Relaxed structures from a DFT study of the CsCl-type RuAl(110) / 11 atomic planes of Ta-terminated rock-salt TaN(111) / CsCl-type RuAl(110) junction

They can include metastable forms and reference structures, such as a clean host or a free molecule. Learned potentials proposed many of the starting structures, and made any amorphous part.

The stack (Al80N60Ru80Ta72), relaxed in r2SCAN under constraints:
292
Lattice="6.05 0 0 0 16.6345 0 0 0 48" pbc="T T F"
Al 1.512 0 6.5
Al 4.537 0 6.5
Ru 0 2.079 6.5
Ru 3.025 2.079 6.5
Al 1.512 4.159 6.5
Al 4.537 4.159 6.5
Ru 0 6.238 6.5
Ru 3.025 6.238 6.5
Al 1.512 8.317 6.5
Al 4.537 8.317 6.5
Ru 0 10.397 6.5
Ru 3.025 10.397 6.5
Al 1.512 12.476 6.5
Al 4.537 12.476 6.5
Ru 0 14.555 6.5
Ru 3.025 14.555 6.5
Ru 0 0 8.607
Ru 3.025 0 8.607
Al 1.512 2.079 8.607
Al 4.537 2.079 8.607
Ru 0 4.159 8.607
Ru 3.025 4.159 8.607
Al 1.512 6.238 8.607
Al 4.537 6.238 8.607
Ru 0 8.317 8.607
Ru 3.025 8.317 8.607
Al 1.512 10.397 8.607
Al 4.537 10.397 8.607
Ru 0 12.476 8.607
Ru 3.025 12.476 8.607
Al 1.512 14.555 8.607
Al 4.537 14.555 8.607
Ru 0.047 2.076 10.682
Ru 3.072 2.076 10.682
Al 1.542 4.164 10.684
Al 4.567 4.164 10.684
Ru 3.018 6.24 10.722
Ru 6.043 6.24 10.722
Al 1.473 8.317 10.705
Al 4.498 8.317 10.705
Ru 2.978 10.397 10.702
Ru 6.003 10.397 10.702
Al 1.481 12.479 10.708
Al 4.506 12.479 10.708
Ru 0.004 14.554 10.722
Ru 3.029 14.554 10.722
Al 1.549 16.626 10.692
Al 4.574 16.626 10.692
Ru 0.1 0.009 12.812
Ru 3.125 0.009 12.812
Al 1.629 2.077 12.758
Al 4.654 2.077 12.758
Ru 0.079 4.154 12.797
Ru 3.104 4.154 12.797
Ru 2.922 8.327 12.833
Ru 5.947 8.327 12.833
Al 1.4 10.402 12.808
Al 4.425 10.402 12.808
Ru 2.939 12.47 12.837
Ru 5.964 12.47 12.837
Al 1.485 6.254 12.851
Al 4.51 6.254 12.851
Al 1.516 14.551 12.855
Al 4.541 14.551 12.855
Al 1.742 0.02 14.804
Al 4.767 0.02 14.804
Al 1.7 4.152 14.777
Al 4.725 4.152 14.777
Al 1.276 8.397 14.845
Al 4.301 8.397 14.845
Al 1.312 12.434 14.855
Al 4.337 12.434 14.855
Ru 0.381 2.084 15.064
Ru 3.406 2.084 15.064
Ru 2.716 10.404 15.102
Ru 5.741 10.404 15.102
Ru 2.938 6.281 15.157
Ru 5.963 6.281 15.157
Ru 0.012 14.547 15.161
Ru 3.037 14.547 15.161
Ta 2.154 1.95 17.175
Ta 5.179 1.95 17.175
Ta 0.742 4.865 17.235
Ta 3.767 4.865 17.235
Ta 2.444 7.699 17.226
Ta 5.469 7.699 17.226
Ta 0.98 10.44 17.301
Ta 4.005 10.44 17.301
Ta 2.432 13.043 17.295
Ta 5.457 13.043 17.295
Ta 0.755 15.866 17.256
Ta 3.78 15.866 17.256
N 2.258 3.741 18.3
N 5.283 3.741 18.3
N 2.291 14.857 18.441
N 5.316 14.857 18.441
N 0.688 1.159 18.547
N 3.713 1.159 18.547
N 0.914 6.938 18.535
N 3.939 6.938 18.535
N 2.456 9.464 18.564
N 5.481 9.464 18.563
N 0.86 12.288 18.755
N 3.885 12.288 18.755
Ta 2.394 5.715 19.529
Ta 5.419 5.715 19.529
Ta 2.246 0.109 19.731
Ta 5.271 0.109 19.73
Ta 0.743 3.14 19.749
Ta 3.768 3.14 19.749
Ta 0.817 14.332 19.921
Ta 3.841 14.332 19.921
Ta 0.907 8.74 19.96
Ta 3.932 8.74 19.96
Ta 2.342 11.228 19.96
Ta 5.367 11.228 19.96
N 2.261 2.031 20.837
N 5.286 2.031 20.837
N 2.404 7.431 20.835
N 5.429 7.431 20.835
N 0.866 5.059 20.951
N 3.891 5.059 20.951
N 2.321 13.299 21.05
N 5.346 13.299 21.05
N 0.747 16.272 21.216
N 3.772 16.273 21.216
N 0.824 11.057 21.532
N 3.849 11.057 21.532
Ta 2.358 4.022 22.147
Ta 5.383 4.022 22.147
Ta 0.772 1.605 22.35
Ta 3.797 1.605 22.35
Ta 0.87 7.137 22.364
Ta 3.895 7.137 22.364
Ta 2.287 15.256 22.42
Ta 5.312 15.256 22.42
Ta 2.331 9.847 22.496
Ta 5.356 9.847 22.496
Ta 0.802 12.896 22.583
Ta 3.827 12.896 22.583
N 2.366 5.865 23.249
N 5.391 5.865 23.249
N 2.291 0.536 23.483
N 5.316 0.536 23.483
N 0.836 3.583 23.636
N 3.862 3.583 23.636
N 2.318 11.892 23.753
N 5.343 11.891 23.753
N 0.817 9.585 24.049
N 3.841 9.585 24.049
N 0.784 14.844 23.959
N 3.809 14.844 23.959
Ta 2.333 2.553 24.784
Ta 5.358 2.553 24.784
Ta 0.838 5.589 24.815
Ta 3.863 5.589 24.815
Ta 2.328 8.299 24.922
Ta 5.353 8.3 24.922
Ta 0.793 0.159 25.005
Ta 3.817 0.159 25.005
Ta 2.309 13.782 25.115
Ta 5.334 13.782 25.115
Ta 0.805 11.375 25.22
Ta 3.83 11.375 25.22
N 2.344 4.411 25.827
N 5.369 4.411 25.826
N 0.817 2.113 26.315
N 3.842 2.113 26.315
N 2.322 10.281 26.318
N 5.347 10.28 26.317
N 2.309 15.783 26.276
N 5.334 15.783 26.275
N 0.816 7.98 26.441
N 3.841 7.98 26.441
N 0.799 13.384 26.635
N 3.824 13.384 26.635
Ta 2.329 6.694 27.307
Ta 5.354 6.694 27.307
Ta 0.825 4.205 27.386
Ta 3.85 4.205 27.386
Ta 2.32 1.074 27.46
Ta 5.345 1.073 27.46
Ta 0.811 9.681 27.727
Ta 3.836 9.681 27.727
Ta 2.316 12.202 27.675
Ta 5.341 12.202 27.676
Ta 0.804 15.246 27.79
Ta 3.83 15.246 27.79
N 2.332 3.158 28.59
N 5.357 3.157 28.59
N 0.817 5.945 28.704
N 3.842 5.945 28.704
N 2.325 8.451 28.735
N 5.35 8.451 28.735
N 0.808 0.659 28.916
N 3.832 0.659 28.916
N 2.317 14.157 28.921
N 5.342 14.153 28.919
N 0.806 11.625 29.136
N 3.83 11.625 29.136
Ta 2.331 4.951 29.94
Ta 5.356 4.951 29.94
Ta 0.816 2.452 30.075
Ta 3.84 2.452 30.075
Ta 0.817 7.582 30.079
Ta 3.842 7.582 30.079
Ta 2.319 10.431 30.148
Ta 5.344 10.431 30.148
Ta 2.319 16.268 30.083
Ta 5.344 16.271 30.084
Ta 0.804 13.504 30.319
Ta 3.83 13.504 30.32
Ru 2.333 2.757 32.161
Ru 5.358 2.757 32.161
Ru 2.331 7.117 32.203
Ru 5.356 7.117 32.203
Al 0.82 4.941 32.349
Al 3.845 4.941 32.349
Ru 2.341 15.122 32.307
Ru 5.366 15.121 32.306
Ru 2.339 11.363 32.364
Ru 5.364 11.364 32.364
Al 0.822 0.642 32.476
Al 3.847 0.642 32.476
Al 0.82 9.222 32.474
Al 3.845 9.222 32.475
Al 0.829 13.247 32.95
Al 3.853 13.247 32.95
Ru 2.334 4.922 34.41
Ru 5.359 4.922 34.41
Ru 2.336 0.78 34.483
Ru 5.361 0.78 34.483
Al 0.823 2.856 34.495
Al 3.848 2.856 34.495
Al 0.822 7.005 34.484
Al 3.847 7.005 34.484
Ru 2.335 9.083 34.499
Ru 5.36 9.083 34.499
Al 0.825 11.125 34.621
Al 3.85 11.125 34.621
Al 0.825 15.37 34.603
Al 3.85 15.37 34.603
Ru 2.339 13.255 34.818
Ru 5.364 13.255 34.818
Ru 2.336 2.871 36.639
Ru 5.361 2.871 36.639
Al 0.823 4.935 36.605
Al 3.848 4.935 36.605
Ru 2.336 6.997 36.633
Ru 5.361 6.997 36.633
Al 0.824 0.807 36.65
Al 3.849 0.807 36.65
Al 0.824 9.063 36.654
Al 3.849 9.063 36.654
Ru 2.337 11.139 36.704
Ru 5.362 11.139 36.704
Ru 2.337 15.369 36.698
Ru 5.362 15.369 36.698
Al 0.825 13.254 36.816
Al 3.85 13.254 36.816
Ru 2.337 0.776 38.775
Ru 5.362 0.776 38.775
Al 0.824 2.855 38.775
Al 3.849 2.855 38.775
Ru 2.337 4.935 38.775
Ru 5.362 4.935 38.775
Al 0.824 7.014 38.775
Al 3.849 7.014 38.775
Ru 2.337 9.093 38.775
Ru 5.362 9.093 38.775
Al 0.824 11.173 38.775
Al 3.849 11.173 38.775
Ru 2.337 13.252 38.775
Ru 5.362 13.252 38.775
Al 0.824 15.331 38.775
Al 3.849 15.331 38.775
Al 0.824 0.776 40.882
Al 3.849 0.776 40.882
Ru 2.337 2.855 40.882
Ru 5.362 2.855 40.882
Al 0.824 4.935 40.882
Al 3.849 4.935 40.882
Ru 2.337 7.014 40.882
Ru 5.362 7.014 40.882
Al 0.824 9.093 40.882
Al 3.849 9.093 40.882
Ru 2.337 11.173 40.882
Ru 5.362 11.173 40.882
Al 0.824 13.252 40.882
Al 3.849 13.252 40.882
Ru 2.337 15.331 40.882
Ru 5.362 15.331 40.882

The stack (Al80N60Ru80Ta72), relaxed in r2SCAN under constraints:
292
Lattice="6.05 0 0 0 16.6345 0 0 0 48" pbc="T T F"
Al 1.512 0 6.5
Al 4.537 0 6.5
Ru 0 2.079 6.5
Ru 3.025 2.079 6.5
Al 1.512 4.159 6.5
Al 4.537 4.159 6.5
Ru 0 6.238 6.5
Ru 3.025 6.238 6.5
Al 1.512 8.317 6.5
Al 4.537 8.317 6.5
Ru 0 10.397 6.5
Ru 3.025 10.397 6.5
Al 1.512 12.476 6.5
Al 4.537 12.476 6.5
Ru 0 14.555 6.5
Ru 3.025 14.555 6.5
Ru 0 0 8.607
Ru 3.025 0 8.607
Al 1.512 2.079 8.607
Al 4.537 2.079 8.607
Ru 0 4.159 8.607
Ru 3.025 4.159 8.607
Al 1.512 6.238 8.607
Al 4.537 6.238 8.607
Ru 0 8.317 8.607
Ru 3.025 8.317 8.607
Al 1.512 10.397 8.607
Al 4.537 10.397 8.607
Ru 0 12.476 8.607
Ru 3.025 12.476 8.607
Al 1.512 14.555 8.607
Al 4.537 14.555 8.607
Al 1.518 12.48 10.57
Al 4.532 12.48 10.57
Al 1.512 0.026 10.74
Al 4.538 0.026 10.74
Ru 0 6.219 10.729
Ru 3.024 6.221 10.731
Al 1.513 8.292 10.719
Al 4.536 8.292 10.718
Ru 0 10.37 10.682
Ru 3.025 10.368 10.68
Ru 0 14.592 10.691
Ru 3.025 14.591 10.692
Ru 0 2.085 10.756
Ru 3.025 2.083 10.757
Al 1.514 4.149 10.762
Al 4.535 4.149 10.762
Ru 0 12.49 12.566
Ru 3.025 12.492 12.583
Al 1.509 6.232 12.843
Al 4.539 6.232 12.842
Al 1.523 10.375 12.775
Al 4.526 10.375 12.775
Al 1.511 14.607 12.797
Al 4.539 14.607 12.797
Ru 0 0.004 12.916
Ru 3.024 0.003 12.913
Al 1.512 2.071 12.921
Al 4.536 2.071 12.922
Ru 3.024 4.147 12.946
Ru 6.049 4.145 12.941
Ru 3.024 8.321 12.872
Ru 6.049 8.329 12.862
Al 1.496 12.495 14.449
Al 4.554 12.495 14.449
Al 1.494 8.464 14.858
Al 4.553 8.464 14.86
Al 1.518 16.482 14.946
Al 4.53 16.482 14.945
Al 1.508 4.157 14.987
Al 4.539 4.156 14.988
Ru 6.049 10.611 15.024
Ru 3.023 6.329 15.104
Ru 6.047 6.323 15.109
Ru 3.025 10.647 15.131
Ru 3.025 14.342 15.12
Ru 0 14.364 15.118
Ru 3.023 1.978 15.254
Ru 6.048 1.968 15.255
Ta 1.544 12.303 17.105
Ta 4.496 12.303 17.105
Ta 1.512 6.675 17.188
Ta 4.533 6.679 17.193
Ta 3.023 9.305 17.212
Ta 6.046 9.559 17.256
Ta 3.022 15.315 17.32
Ta 6.047 15.328 17.323
Ta 1.509 1.406 17.354
Ta 4.533 1.402 17.354
Ta 3.022 4.127 17.408
Ta 6.048 4.141 17.41
N 1.475 8.48 18.418
N 4.572 8.487 18.425
N 6.047 11.625 18.431
N 1.5 14.257 18.445
N 4.542 14.254 18.444
N 4.536 3.106 18.549
N 1.51 3.106 18.556
N 3.023 6.004 18.628
N 6.047 6.009 18.617
N 3.018 11.9 18.585
N 3.023 0.558 18.787
N 6.049 0.566 18.786
Ta 1.567 10.533 19.505
Ta 4.472 10.537 19.497
Ta 1.508 4.968 19.773
Ta 4.535 4.965 19.776
Ta 0.002 7.92 19.835
Ta 3.022 7.976 19.812
Ta 6.046 13.535 19.857
Ta 3.02 13.587 19.895
Ta 4.546 16.061 19.948
Ta 3.028 2.493 19.992
Ta 6.045 2.501 19.991
Ta 1.5 16.061 19.951
N 1.499 12.267 20.788
N 4.542 12.266 20.787
N 1.52 6.852 20.941
N 4.527 6.852 20.931
N 6.043 9.893 20.917
N 3.022 9.928 20.998
N 1.51 1.479 21.087
N 4.536 1.465 21.083
N 0.001 4.471 21.263
N 3.019 4.459 21.256
N 3.024 15.864 21.515
N 6.047 15.89 21.53
Ta 1.506 8.874 22.151
Ta 4.535 8.875 22.156
Ta 3.021 11.972 22.327
Ta 6.045 11.968 22.323
Ta 4.536 3.433 22.446
Ta 1.51 3.435 22.458
Ta 3.03 6.405 22.452
Ta 6.042 6.405 22.454
Ta 4.541 14.648 22.465
Ta 1.505 14.651 22.473
Ta 3.024 1.063 22.605
Ta 6.046 1.071 22.611
N 1.503 10.725 23.24
N 4.538 10.718 23.238
N 4.531 5.313 23.548
N 1.513 5.333 23.561
N 3.018 8.448 23.644
N 6.049 8.45 23.641
N 1.511 0.054 23.755
N 4.535 0.075 23.774
N 3.024 3.014 23.999
N 6.045 3.017 24
N 3.034 14.394 24.013
N 6.036 14.398 24.02
Ta 1.506 7.403 24.782
Ta 4.536 7.413 24.78
Ta 3.021 10.436 24.805
Ta 6.046 10.44 24.811
Ta 1.509 13.119 24.914
Ta 4.535 13.11 24.909
Ta 1.508 1.94 25.145
Ta 4.534 1.955 25.145
Ta 3.038 4.96 25.079
Ta 6.032 4.958 25.069
Ta 0.003 16.17 25.22
Ta 3.017 16.17 25.217
N 1.507 9.256 25.818
N 4.534 9.263 25.832
N 1.51 15.005 26.25
N 1.507 3.948 26.311
N 0.002 6.974 26.313
N 3.013 6.975 26.308
N 4.535 15.091 26.312
N 4.537 3.965 26.398
N 3.034 12.783 26.434
N 6.037 12.782 26.435
N 3.03 1.546 26.656
N 6.038 1.547 26.658
Ta 1.511 11.522 27.314
Ta 4.536 11.512 27.316
Ta 1.511 5.905 27.448
Ta 4.529 5.948 27.414
Ta 0.003 9.044 27.384
Ta 3.012 9.045 27.383
Ta 1.51 0.342 27.685
Ta 4.533 0.357 27.69
Ta 0.004 14.49 27.711
Ta 3.016 14.49 27.711
Ta 0.066 3.39 27.879
Ta 2.956 3.395 27.873
N 1.509 8.006 28.594
N 4.533 8.003 28.598
N 3.026 10.777 28.718
N 6.045 10.777 28.718
N 1.51 13.272 28.739
N 4.535 13.281 28.74
N 1.512 2.105 28.85
N 3.054 5.477 28.875
N 6.011 5.471 28.867
N 4.535 2.389 28.99
N 3.037 16.416 29.152
N 6.033 16.415 29.152
Ta 1.51 9.79 29.95
Ta 4.536 9.778 29.953
Ta 4.534 4.449 30.102
Ta 1.507 4.683 30.127
Ta 3.021 7.288 30.079
Ta 6.048 7.285 30.076
Ta 0 12.415 30.094
Ta 3.023 12.416 30.094
Ta 1.509 15.248 30.163
Ta 4.534 15.24 30.173
Ta 0.032 1.701 30.333
Ta 2.988 1.7 30.333
Ru 1.514 3.334 32.245
Ru 1.511 7.632 32.184
Ru 4.536 7.637 32.179
Ru 1.511 11.975 32.22
Ru 4.536 11.981 32.217
Ru 4.539 3.352 32.344
Al 3.024 9.805 32.364
Al 6.048 9.806 32.364
Ru 1.512 16.233 32.36
Ru 4.538 16.212 32.375
Al 3.04 5.514 32.489
Al 6.032 5.514 32.488
Al 0.004 14.078 32.49
Al 3.018 14.078 32.49
Al 3.037 1.473 32.965
Al 6.039 1.473 32.965
Ru 1.511 9.791 34.427
Ru 4.536 9.791 34.428
Ru 1.512 5.647 34.491
Ru 4.537 5.64 34.501
Al 3.026 7.721 34.505
Al 6.047 7.721 34.505
Al 3.024 11.869 34.499
Al 6.049 11.87 34.499
Ru 1.511 13.947 34.515
Ru 4.536 13.946 34.514
Al 0.01 3.6 34.609
Al 3.015 3.6 34.609
Al 3.026 15.987 34.629
Al 6.048 15.987 34.629
Ru 1.513 1.482 34.824
Ru 4.538 1.484 34.838
Al 0 9.797 36.619
Al 3.023 9.797 36.619
Ru 1.512 11.86 36.646
Ru 4.537 11.859 36.647
Ru 1.512 3.596 36.71
Ru 4.537 3.595 36.708
Al 0.001 5.668 36.662
Al 3.023 5.668 36.662
Ru 1.512 7.731 36.65
Ru 4.537 7.732 36.651
Al 3.025 13.926 36.668
Al 6.048 13.926 36.669
Ru 1.512 16.002 36.715
Ru 4.537 16.002 36.716
Al 0.003 1.482 36.829
Al 3.02 1.482 36.829
Ru 1.512 1.478 38.788
Ru 4.537 1.478 38.788
Al 3.024 3.557 38.788
Al 6.049 3.557 38.788
Ru 1.512 5.636 38.788
Ru 4.537 5.636 38.788
Al 3.024 7.716 38.788
Al 6.049 7.716 38.788
Ru 1.512 9.795 38.788
Ru 4.537 9.795 38.788
Al 3.024 11.874 38.788
Al 6.049 11.874 38.788
Ru 1.512 13.954 38.788
Ru 4.537 13.954 38.788
Al 3.024 16.033 38.788
Al 6.049 16.033 38.788
Al 3.024 1.478 40.895
Al 6.049 1.478 40.895
Ru 1.512 3.557 40.895
Ru 4.537 3.557 40.895
Al 3.024 5.636 40.895
Al 6.049 5.636 40.895
Ru 1.512 7.716 40.895
Ru 4.537 7.716 40.895
Al 3.024 9.795 40.895
Al 6.049 9.795 40.895
Ru 1.512 11.874 40.895
Ru 4.537 11.874 40.895
Al 3.024 13.954 40.895
Al 6.049 13.954 40.895
Ru 1.512 16.033 40.895
Ru 4.537 16.033 40.895

The stack (Al79N60Ru79Ta72), relaxed in r2SCAN under constraints:
290
Lattice="6.05 0 0 0 16.6345 0 0 0 48" pbc="T T F"
Al 1.512 0 6.5
Al 4.537 0 6.5
Ru 0 2.079 6.5
Ru 3.025 2.079 6.5
Al 1.512 4.159 6.5
Al 4.537 4.159 6.5
Ru 0 6.238 6.5
Ru 3.025 6.238 6.5
Al 1.512 8.317 6.5
Al 4.537 8.317 6.5
Ru 0 10.397 6.5
Ru 3.025 10.397 6.5
Al 1.512 12.476 6.5
Al 4.537 12.476 6.5
Ru 0 14.555 6.5
Ru 3.025 14.555 6.5
Ru 0 0 8.607
Ru 3.025 0 8.607
Al 1.512 2.079 8.607
Al 4.537 2.079 8.607
Ru 0 4.159 8.607
Ru 3.025 4.159 8.607
Al 1.512 6.238 8.607
Al 4.537 6.238 8.607
Ru 0 8.317 8.607
Ru 3.025 8.317 8.607
Al 1.512 10.397 8.607
Al 4.537 10.397 8.607
Ru 0 12.476 8.607
Ru 3.025 12.476 8.607
Al 1.512 14.555 8.607
Al 4.537 14.555 8.607
Ru 0.047 2.083 10.682
Ru 3.072 2.083 10.682
Al 1.549 4.168 10.693
Al 4.574 4.168 10.693
Ru 0.004 6.24 10.723
Ru 3.028 6.24 10.723
Al 1.481 8.315 10.709
Al 4.506 8.315 10.709
Ru 2.978 10.396 10.702
Ru 6.003 10.396 10.702
Al 1.474 12.476 10.706
Al 4.499 12.476 10.705
Ru 3.018 14.553 10.721
Ru 6.042 14.553 10.721
Al 1.542 16.629 10.683
Al 4.567 16.63 10.683
Ru 0.079 0.004 12.795
Ru 3.103 0.004 12.795
Al 1.629 2.082 12.758
Al 4.654 2.082 12.758
Ru 0.099 4.15 12.813
Ru 3.124 4.15 12.813
Ru 2.94 8.323 12.838
Ru 5.965 8.323 12.838
Al 1.4 10.392 12.809
Al 4.425 10.391 12.809
Ru 2.923 12.467 12.833
Ru 5.947 12.466 12.833
Al 1.484 14.538 12.849
Al 4.51 14.538 12.85
Al 1.516 6.242 12.858
Al 4.541 6.242 12.858
Al 1.698 0.006 14.774
Al 4.724 0.005 14.773
Al 1.741 4.14 14.805
Al 4.766 4.14 14.806
Al 1.277 12.396 14.845
Al 4.302 12.397 14.845
Al 1.313 8.361 14.859
Al 4.338 8.36 14.859
Ru 0.382 2.073 15.062
Ru 3.407 2.072 15.063
Ru 2.718 10.391 15.102
Ru 5.743 10.391 15.102
Ru 0.014 6.247 15.163
Ru 3.038 6.246 15.163
Ru 2.933 14.51 15.156
Ru 5.959 14.51 15.157
Ta 2.157 2.212 17.176
Ta 5.182 2.215 17.173
Ta 2.448 13.089 17.227
Ta 5.474 13.089 17.227
Ta 0.744 15.919 17.231
Ta 3.769 15.919 17.228
Ta 0.76 4.936 17.259
Ta 3.785 4.937 17.26
Ta 2.437 7.759 17.3
Ta 5.46 7.758 17.299
Ta 0.983 10.352 17.301
Ta 4.008 10.352 17.301
N 2.261 0.413 18.289
N 5.283 0.414 18.281
N 2.294 5.942 18.436
N 5.321 5.942 18.438
N 0.689 3.001 18.546
N 3.715 3 18.546
N 0.919 13.855 18.533
N 3.945 13.853 18.532
N 2.459 11.32 18.57
N 5.484 11.319 18.57
N 0.865 8.511 18.766
N 3.891 8.511 18.767
Ta 2.4 15.078 19.527
Ta 5.423 15.08 19.53
Ta 0.737 1.02 19.728
Ta 3.772 1.021 19.731
Ta 2.251 4.053 19.728
Ta 5.276 4.053 19.728
Ta 0.82 6.46 19.915
Ta 3.843 6.46 19.914
Ta 2.347 9.569 19.978
Ta 5.372 9.569 19.979
Ta 0.91 12.052 19.962
Ta 3.936 12.051 19.962
N 2.263 2.128 20.827
N 5.289 2.133 20.833
N 2.408 13.363 20.835
N 5.433 13.363 20.836
N 0.873 15.741 20.944
N 3.895 15.738 20.946
N 2.324 7.477 21.063
N 5.348 7.473 21.066
N 0.75 4.537 21.214
N 3.776 4.537 21.213
N 0.829 9.727 21.555
N 3.852 9.727 21.555
Ta 2.363 0.142 22.135
Ta 5.388 0.141 22.133
Ta 0.78 2.559 22.339
Ta 3.8 2.559 22.34
Ta 2.291 5.535 22.431
Ta 5.316 5.536 22.434
Ta 0.875 13.651 22.362
Ta 3.899 13.651 22.362
Ta 2.335 10.948 22.514
Ta 5.36 10.947 22.517
Ta 0.808 7.892 22.601
Ta 3.831 7.893 22.601
N 2.369 14.934 23.241
N 5.395 14.93 23.243
N 2.3 3.618 23.496
N 5.326 3.609 23.5
N 0.836 0.597 23.607
N 3.867 0.595 23.608
N 2.323 8.883 23.783
N 5.348 8.892 23.774
N 0.787 5.939 23.979
N 3.813 5.939 23.979
N 0.825 11.202 24.066
N 3.84 11.203 24.066
Ta 2.331 1.599 24.77
Ta 5.356 1.602 24.778
Ta 0.843 15.185 24.805
Ta 3.866 15.185 24.805
Ta 2.331 12.496 24.948
Ta 0.808 4.009 25.03
Ta 3.825 4.009 25.028
Ta 5.356 12.489 24.952
Ta 2.312 6.994 25.127
Ta 5.337 7.002 25.128
Ta 0.807 9.398 25.234
Ta 3.838 9.398 25.233
N 2.347 16.395 25.786
N 5.372 16.389 25.788
N 0.813 2.003 26.297
N 3.849 2.004 26.298
N 5.343 4.995 26.324
N 5.349 10.518 26.321
N 2.318 4.997 26.368
N 2.325 10.479 26.351
N 0.823 12.817 26.464
N 3.837 12.817 26.464
N 0.805 7.399 26.636
N 3.824 7.399 26.636
Ta 2.323 3.028 27.371
Ta 5.347 3.043 27.417
Ta 2.328 14.097 27.361
Ta 5.353 14.099 27.357
Ta 0.831 16.547 27.356
Ta 3.853 16.547 27.356
Ta 2.319 8.552 27.675
Ta 5.344 8.552 27.684
Ta 0.808 11.111 27.756
Ta 3.842 11.111 27.756
Ta 0.775 5.58 27.86
Ta 3.867 5.579 27.859
N 2.334 0.933 28.586
N 5.359 0.93 28.577
N 0.844 3.531 28.837
N 3.806 3.53 28.838
N 2.326 12.323 28.769
N 5.351 12.34 28.755
N 0.817 14.849 28.768
N 3.842 14.849 28.768
N 5.345 6.739 28.941
N 2.32 6.624 28.986
N 0.819 9.075 29.149
N 3.821 9.074 29.148
Ta 0.803 1.767 30.023
Ta 3.858 1.766 30.023
Ta 2.327 4.534 30.046
Ta 2.322 10.332 30.034
Ta 5.351 4.476 30.117
Ta 5.347 10.301 30.062
Ta 0.813 13.077 30.07
Ta 3.841 13.076 30.07
Ta 2.33 15.8 30.061
Ta 5.354 15.792 30.061
Ta 0.772 7.269 30.427
Ta 3.869 7.268 30.426
Ru 0.785 3.468 32.139
Ru 3.862 3.471 32.139
Ru 0.798 11.465 32.117
Ru 3.851 11.465 32.117
Ru 0.817 15.765 32.206
Ru 3.837 15.765 32.205
Ru 5.353 5.868 32.291
Al 5.352 1.248 32.369
Al 2.327 1.258 32.362
Al 2.326 13.672 32.39
Al 5.352 13.684 32.39
Al 2.323 5.638 32.489
Al 5.35 9.151 32.481
Al 2.324 9.283 32.503
Ru 0.815 1.24 34.38
Ru 3.836 1.239 34.38
Al 2.326 3.318 34.405
Al 5.35 3.308 34.391
Al 2.326 11.591 34.383
Al 5.35 11.597 34.386
Ru 0.813 13.67 34.4
Ru 3.839 13.671 34.4
Al 2.326 15.774 34.431
Al 5.351 15.775 34.432
Ru 0.796 5.401 34.453
Ru 3.853 5.401 34.452
Ru 0.807 9.502 34.471
Ru 3.843 9.502 34.47
Al 5.35 7.434 34.568
Al 2.325 7.454 34.619
Al 2.325 1.224 36.529
Al 5.351 1.217 36.531
Ru 0.808 3.301 36.53
Ru 3.842 3.301 36.53
Ru 0.813 11.609 36.529
Ru 3.839 11.609 36.529
Al 2.326 13.687 36.536
Al 5.351 13.69 36.536
Ru 0.815 15.774 36.533
Ru 3.837 15.774 36.534
Al 2.326 5.364 36.587
Al 5.35 5.364 36.586
Ru 0.809 7.447 36.603
Ru 3.841 7.447 36.603
Al 2.326 9.534 36.587
Al 5.35 9.533 36.589
Ru 0.813 1.216 38.65
Ru 3.838 1.216 38.65
Al 2.325 3.295 38.65
Al 5.35 3.295 38.65
Ru 0.813 5.375 38.65
Ru 3.838 5.375 38.65
Al 2.325 7.454 38.65
Al 5.35 7.454 38.65
Ru 0.813 9.533 38.65
Ru 3.838 9.533 38.65
Al 2.325 11.612 38.65
Al 5.35 11.612 38.65
Ru 0.813 13.692 38.65
Ru 3.838 13.692 38.65
Al 2.325 15.771 38.65
Al 5.35 15.771 38.65
Al 2.325 1.216 40.757
Al 5.35 1.216 40.757
Ru 0.813 3.295 40.757
Ru 3.838 3.295 40.757
Al 2.325 5.375 40.757
Al 5.35 5.375 40.757
Ru 0.813 7.454 40.757
Ru 3.838 7.454 40.757
Al 2.325 9.533 40.757
Al 5.35 9.533 40.757
Ru 0.813 11.612 40.757
Ru 3.838 11.612 40.757
Al 2.325 13.692 40.757
Al 5.35 13.692 40.757
Ru 0.813 15.771 40.757
Ru 3.838 15.771 40.757
